Relaxed structures from a DFT study of F on O's site next to a vacancy of O in GeO2 (P42/mnm)

They can include metastable forms and reference structures, such as a clean host or a free molecule. Learned potentials proposed many of the starting structures, and made any amorphous part.

A periodic cell (FGe48O94, charge +3), relaxed in r2SCAN:
143
Lattice="0 8.8232 8.6103 8.8232 0 -8.6103 0 8.8232 -8.6103" pbc="T T T"
O 7.541 7.425 -14.405
Ge 8.764 8.905 -14.276
O 8.003 5.253 -12.906
Ge 6.638 6.601 -12.912
O 7.928 9.683 -12.877
O 7.479 7.464 -11.48
Ge 4.427 8.805 -11.463
O 5.748 10.176 -11.474
O 7.465 11.895 -11.483
Ge 8.819 13.239 -11.545
Ge 8.819 4.416 -11.414
Ge 6.604 11.039 -10.051
O 8.003 14.076 -10.052
O 7.963 5.268 -10.019
Ge 6.614 6.616 -10.038
O 5.262 7.956 -10.031
O 3.553 9.659 -10.03
O 7.967 9.7 -10.034
O 5.272 12.395 -10.033
O 7.472 3.042 -8.607
O 5.756 5.755 -8.607
O 3.021 7.449 -8.586
O 7.464 7.477 -8.605
Ge 4.415 8.827 -8.602
Ge 8.809 8.826 -8.602
O 1.339 10.142 -8.598
O 5.777 10.19 -8.609
O 3.052 11.87 -8.605
O 7.476 11.954 -8.598
Ge 4.402 13.215 -8.6
O 5.857 14.561 -8.557
O 7.541 16.248 -8.553
O 7.977 0.813 -7.174
Ge 6.595 2.225 -7.174
O 5.258 3.542 -7.174
O 3.576 5.214 -7.174
O 7.966 5.26 -7.174
Ge 2.313 6.485 -7.174
Ge 6.62 6.612 -7.174
F 0.883 7.963 -7.174
O 5.254 7.962 -7.174
O 3.55 9.673 -7.174
O 7.967 9.705 -7.174
Ge 2.202 11.026 -7.174
Ge 6.62 11.031 -7.174
O 5.263 12.365 -7.174
Ge 6.454 15.626 -7.174
O 1.274 5.77 -5.774
O 3.021 7.449 -5.762
O 7.476 11.954 -5.75
O 5.857 14.561 -5.791
O 5.758 1.343 -5.739
O 7.472 3.042 -5.741
O 3.028 3.08 -5.744
Ge 4.433 4.398 -5.72
O 5.756 5.755 -5.741
O 7.464 7.477 -5.743
Ge 4.416 8.828 -5.746
Ge 8.808 8.826 -5.746
O 1.339 10.142 -5.75
O 5.777 10.19 -5.739
O 3.052 11.87 -5.743
Ge 4.402 13.215 -5.748
O 3.56 0.854 -4.287
Ge 2.236 2.178 -4.283
Ge 6.592 2.222 -4.298
O 5.252 3.553 -4.294
O 3.534 5.265 -4.31
O 7.963 5.268 -4.329
Ge 2.19 6.632 -4.295
Ge 6.613 6.616 -4.31
O 0.828 7.973 -4.315
O 5.262 7.956 -4.317
O 3.553 9.659 -4.319
O 7.967 9.7 -4.314
Ge 2.213 11.016 -4.307
Ge 6.604 11.039 -4.297
O 0.856 12.368 -4.328
O 5.272 12.395 -4.315
O 3.576 14.108 -4.325
O 5.283 16.781 -4.322
O 0.901 3.523 -4.213
O 3.076 3.05 -2.853
Ge 4.399 4.424 -2.856
O 1.346 5.768 -2.859
O 5.771 5.755 -2.863
O 3.057 7.477 -2.869
O 7.479 7.465 -2.868
Ge 4.427 8.805 -2.885
O 1.359 10.157 -2.879
O 5.748 10.176 -2.874
O 3.076 11.873 -2.885
O 7.465 11.895 -2.865
Ge 4.399 13.247 -2.881
O 1.346 14.591 -2.879
O 5.771 14.578 -2.875
O 3.057 16.301 -2.869
Ge 0 8.821 -2.84
O 3.56 9.677 -1.45
O 7.928 9.683 -1.471
Ge 2.236 11.001 -1.455
O 0.901 12.347 -1.524
Ge 2.214 2.193 -1.431
O 0.857 3.544 -1.41
O 3.576 5.285 -1.413
Ge 2.207 6.623 -1.424
Ge 6.638 6.601 -1.436
O 0.857 7.98 -1.419
O 5.283 7.958 -1.416
Ge 6.592 11.046 -1.44
O 5.252 12.377 -1.444
O 3.534 14.088 -1.428
Ge 2.189 15.455 -1.442
O 0.828 16.796 -1.422
Ge 0.102 13.119 -0.153
Ge 8.764 8.905 -0.072
Ge 0.005 4.409 0.018
O 1.358 5.764 0.008
O 3.063 7.489 0.005
Ge 4.381 8.85 -0.029
O 1.33 10.218 0.008
O 5.758 10.166 0.001
O 3.028 11.904 0.006
Ge 4.433 13.221 -0.017
O 1.273 14.594 0.036
O 0.854 3.541 1.436
O 3.583 5.283 1.436
Ge 2.198 6.627 1.436
O 0.855 7.988 1.436
O 5.212 8.037 1.436
O 3.553 9.689 1.436
Ge 2.251 10.982 1.436
O 0.727 12.513 1.436
Ge 0.005 4.409 2.855
O 1.358 5.764 2.865
O 3.063 7.489 2.868
Ge 4.381 8.85 2.901
O 1.33 10.218 2.865
Ge 0.102 13.119 3.025
Ge 2.207 6.623 4.297
O 0.857 7.98 4.292
Ge 0 8.822 5.712
O 1.358 10.157 5.752

A periodic cell (FGe48O94, charge +1), relaxed in r2SCAN:
143
Lattice="0 8.8232 8.6103 8.8232 0 -8.6103 0 8.8232 -8.6103" pbc="T T T"
O 7.468 7.482 -14.379
Ge 8.718 8.928 -14.389
O 7.975 5.274 -12.922
Ge 6.621 6.615 -12.913
O 5.273 7.97 -12.918
O 7.944 9.702 -12.9
Ge 6.614 11.032 -12.906
Ge 8.822 4.412 -11.48
O 7.479 7.469 -11.484
Ge 4.411 8.824 -11.478
O 5.755 10.178 -11.479
O 7.468 11.891 -11.479
Ge 8.822 13.235 -11.478
O 7.97 9.676 -10.051
O 7.958 5.25 -10.036
Ge 6.617 6.618 -10.045
O 5.271 7.969 -10.048
O 3.549 9.671 -10.037
Ge 6.62 11.026 -10.043
O 5.266 12.38 -10.043
O 7.975 14.097 -10.037
Ge 8.716 0.106 -8.569
O 7.502 3.008 -8.57
O 5.756 5.757 -8.611
O 3.079 7.451 -8.599
O 7.474 7.466 -8.61
Ge 4.419 8.822 -8.608
Ge 8.822 8.824 -8.611
O 1.341 10.178 -8.58
O 5.763 10.173 -8.609
O 7.473 11.883 -8.609
O 7.468 16.305 -8.58
Ge 6.48 2.343 -7.174
O 5.228 3.595 -7.174
O 3.591 5.232 -7.174
O 7.958 5.253 -7.174
Ge 2.323 6.5 -7.174
Ge 6.619 6.618 -7.174
F 0.997 7.826 -7.173
O 5.272 7.963 -7.174
O 3.557 9.674 -7.174
O 7.968 9.678 -7.174
Ge 2.227 11.044 -7.174
Ge 6.618 11.028 -7.174
O 5.266 12.38 -7.174
O 7.972 14.089 -7.174
Ge 6.602 15.419 -7.174
O 5.815 1.32 -5.778
O 7.503 3.008 -5.778
O 1.341 10.178 -5.768
O 3.066 3.066 -5.737
Ge 4.399 4.424 -5.698
O 1.372 5.743 -5.749
O 5.756 5.757 -5.737
O 3.08 7.451 -5.749
O 7.474 7.466 -5.738
Ge 4.419 8.822 -5.74
Ge 8.822 8.824 -5.737
O 5.763 10.173 -5.739
O 3.064 11.882 -5.735
O 7.473 11.883 -5.739
Ge 4.411 13.235 -5.739
O 5.764 14.582 -5.735
O 0.824 7.999 -4.365
O 3.573 0.865 -4.313
Ge 2.205 2.206 -4.303
O 5.275 3.548 -4.311
O 0.854 3.552 -4.3
O 7.958 5.25 -4.312
O 3.551 5.272 -4.288
Ge 2.175 6.648 -4.314
Ge 6.617 6.618 -4.303
O 5.271 7.969 -4.3
O 3.549 9.671 -4.311
O 7.97 9.676 -4.297
Ge 2.208 11.025 -4.302
Ge 6.62 11.026 -4.306
O 0.853 12.373 -4.307
O 5.266 12.38 -4.305
O 3.551 14.095 -4.305
Ge 2.203 15.443 -4.297
O 3.064 3.058 -2.868
Ge 4.409 4.414 -2.857
O 1.336 5.777 -2.877
O 5.765 5.759 -2.868
O 3.046 7.486 -2.877
O 7.479 7.469 -2.864
Ge 0.009 8.814 -2.877
Ge 4.411 8.824 -2.87
O 1.354 10.167 -2.874
O 5.755 10.179 -2.869
O 3.064 11.881 -2.87
O 7.467 11.892 -2.869
Ge 4.409 13.237 -2.88
O 1.336 14.6 -2.861
O 5.765 14.582 -2.87
O 3.046 16.31 -2.861
Ge 2.208 2.202 -1.435
O 0.853 3.55 -1.431
O 3.551 5.271 -1.433
Ge 2.203 6.62 -1.441
Ge 6.621 6.615 -1.435
O 0.856 7.967 -1.438
O 5.272 7.97 -1.43
O 3.573 9.688 -1.425
O 7.943 9.703 -1.449
Ge 2.205 11.029 -1.434
Ge 6.614 11.032 -1.442
O 0.854 12.375 -1.437
O 5.275 12.371 -1.427
O 3.551 14.095 -1.449
Ge 2.175 15.472 -1.423
O 0.823 16.823 -1.372
O 3.064 3.059 -0.003
Ge 0.019 4.422 0.005
Ge 4.411 4.411 0.001
O 1.349 5.768 -0.001
O 5.764 5.759 -0.003
O 3.055 7.474 -0.001
Ge 4.401 8.804 0.005
O 5.814 10.144 0.04
O 1.357 10.172 0
O 3.066 11.89 -0.001
Ge 0.001 13.227 0.002
Ge 4.398 13.248 -0.039
O 1.372 14.567 0.011
O 0.875 3.572 1.436
O 3.555 5.268 1.436
Ge 2.203 6.62 1.436
O 5.251 7.948 1.436
O 0.855 7.968 1.436
O 3.569 9.688 1.436
Ge 2.205 11.027 1.436
O 0.859 12.374 1.436
Ge 0.019 4.422 2.868
O 1.349 5.768 2.874
O 3.055 7.474 2.874
Ge 4.401 8.804 2.868
O 1.357 10.172 2.873
Ge 0.001 13.227 2.871
O 0.856 7.967 4.311
O 1.354 10.167 5.747
Ge 0.009 8.814 5.75

A periodic cell (FGe48O94, net moment 1 μB), relaxed in r2SCAN:
143
Lattice="0 8.8232 8.6103 8.8232 0 -8.6103 0 8.8232 -8.6103" pbc="T T T"
O 7.456 7.477 -14.348
Ge 8.812 8.834 -14.343
O 7.964 5.276 -12.917
Ge 6.616 6.62 -12.916
O 7.965 9.681 -12.908
Ge 8.818 4.419 -11.48
O 7.462 7.477 -11.478
Ge 4.417 8.845 -11.478
O 5.768 10.171 -11.483
O 7.475 11.878 -11.483
Ge 8.802 13.23 -11.478
O 7.958 5.275 -10.045
Ge 6.614 6.62 -10.045
O 5.249 7.957 -10.045
O 3.574 9.7 -10.045
O 7.966 9.68 -10.045
Ge 6.614 11.032 -10.045
O 5.273 12.373 -10.045
O 7.947 14.073 -10.045
O 7.45 3.085 -8.613
Ge 4.427 4.396 -8.572
Ge 8.818 4.419 -8.609
O 5.755 5.758 -8.608
O 3.008 7.504 -8.64
O 7.462 7.477 -8.612
Ge 4.417 8.845 -8.612
O 5.768 10.171 -8.607
O 7.475 11.878 -8.607
Ge 8.802 13.23 -8.612
O 8.006 0.817 -7.213
Ge 6.665 2.158 -7.185
O 5.274 3.549 -7.161
O 3.548 5.275 -7.184
O 7.964 5.276 -7.172
Ge 2.209 6.614 -7.153
Ge 6.616 6.62 -7.173
O 5.247 7.957 -7.186
O 3.557 9.681 -7.172
O 7.965 9.682 -7.182
Ge 2.206 11.047 -7.177
Ge 6.616 11.03 -7.167
O 5.274 12.372 -7.169
O 7.965 14.09 -7.172
Ge 6.6 15.44 -7.177
O 0.894 7.929 -7.075
O 5.778 1.334 -5.746
O 7.489 3.045 -5.746
O 3.06 3.07 -5.741
Ge 4.416 4.407 -5.731
O 1.363 5.742 -5.73
O 5.753 5.763 -5.741
O 3.081 7.46 -5.73
O 7.456 7.477 -5.742
Ge 4.409 8.824 -5.738
Ge 8.812 8.834 -5.747
O 1.346 10.19 -5.737
O 5.777 10.158 -5.733
O 3.06 11.894 -5.738
O 7.488 11.869 -5.733
Ge 4.416 13.23 -5.748
O 5.753 14.586 -5.738
O 3.557 0.858 -4.307
Ge 2.206 2.224 -4.303
Ge 6.616 2.207 -4.312
O 5.274 3.549 -4.31
O 0.848 3.564 -4.302
O 3.556 5.267 -4.308
O 7.965 5.266 -4.307
Ge 2.205 6.618 -4.299
Ge 6.599 6.617 -4.303
O 0.852 7.971 -4.295
O 5.259 7.975 -4.302
O 8.006 9.64 -4.267
O 3.547 9.682 -4.307
Ge 2.203 11.031 -4.306
Ge 6.665 10.981 -4.294
O 0.866 12.4 -4.293
O 5.273 12.373 -4.318
O 3.548 14.098 -4.295
O 5.247 16.78 -4.293
O 3.082 3.088 -2.872
Ge 4.411 4.412 -2.868
O 5.736 5.741 -2.872
O 1.346 5.766 -2.868
O 7.423 7.437 -2.864
O 3.057 7.477 -2.868
Ge 0.001 8.822 -2.867
Ge 4.404 8.828 -2.87
O 1.346 10.184 -2.867
O 5.738 10.196 -2.866
O 3.065 11.891 -2.871
O 7.45 11.908 -2.866
Ge 4.427 13.22 -2.907
O 5.755 14.581 -2.871
O 1.319 14.639 -2.839
O 3.008 16.328 -2.839
Ge 2.222 2.24 -1.434
O 0.852 3.575 -1.434
O 3.551 5.272 -1.434
Ge 2.208 6.615 -1.434
Ge 6.583 6.601 -1.434
O 0.854 7.969 -1.434
O 5.248 7.971 -1.434
O 3.549 9.688 -1.434
F 7.811 9.835 -1.434
Ge 2.203 11.032 -1.434
Ge 6.519 11.127 -1.434
O 0.866 12.397 -1.434
O 5.239 12.407 -1.434
O 3.588 14.058 -1.434
Ge 2.326 15.32 -1.434
O 1.386 1.399 -0.005
O 3.082 3.088 0.003
Ge 4.411 4.412 0
O 5.736 5.741 0.003
O 1.346 5.766 0
O 7.424 7.437 -0.005
O 3.057 7.477 0
Ge 0.001 8.822 -0.002
Ge 4.404 8.828 0.001
O 1.346 10.184 -0.002
O 5.738 10.196 -0.003
O 3.065 11.891 0.002
O 1.319 14.638 -0.03
Ge 0.159 17.487 -0.02
O 0.848 3.564 1.433
O 3.556 5.267 1.44
Ge 2.205 6.618 1.43
O 0.852 7.971 1.426
O 5.259 7.975 1.433
O 3.548 9.682 1.438
Ge 2.203 11.031 1.437
O 0.866 12.399 1.425
Ge 0 4.414 2.869
O 1.363 5.743 2.862
O 3.08 7.46 2.862
Ge 4.409 8.824 2.869
O 1.346 10.19 2.868
Ge 0 13.237 2.872
O 0.894 7.929 4.206
Ge 2.209 6.614 4.285
O 1.386 10.223 5.746
Ge 0.158 8.665 5.761
